Relaxed crystal structures

TlYO2 (R-3m), relaxed in r2SCAN:
{"group": "R-3m", "cell": {"a": 3.48, "c": 19.332}, "sites": [["Tl", "3a", 0, 0, 0], ["Y", "3b", 0, 0, 0.5], ["O", "6c", 0, 0, 0.2243]]}

Y2TcO5 (I4/m), relaxed in r2SCAN:
{"group": "I4/m", "cell": {"a": 8.565, "c": 5.647}, "sites": [["Y", "8h", 0.1804, 0.3994, 0], ["Tc", "4e", 0, 0, 0.191], ["O", "16i", 0.0994, 0.1942, 0.257], ["O", "4d", 0, 0.5, 0.25]]}

Y2MoO5 (C2/m), relaxed in r2SCAN:
{"group": "C2/m", "cell": {"a": 11.818, "b": 5.679, "c": 8.382, "beta": 131.19}, "sites": [["Y", "4i", 0.1228, 0, 0.4446], ["Y", "4i", 0.3225, 0, 0.2489], ["Mo", "4g", 0, 0.2909, 0], ["O", "4h", 0, 0.2498, 0.5], ["O", "4i", 0.0761, 0, 0.9267], ["O", "4i", 0.4076, 0, 0.0787], ["O", "8j", 0.1926, 0.25, 0.2944]]}

Y4NiO7 (C2/m), relaxed in r2SCAN:
{"group": "C2/m", "cell": {"a": 12.582, "b": 3.77, "c": 8.892, "beta": 133.57}, "sites": [["Y", "4i", 0.7453, 0, 0.1544], ["Y", "4i", 0.5862, 0, 0.393], ["Ni", "2a", 0, 0, 0], ["O", "2b", 0, 0.5, 0], ["O", "4i", 0.9129, 0, 0.106], ["O", "4i", 0.3688, 0, 0.3014], ["O", "4i", 0.2065, 0, 0.5591]]}
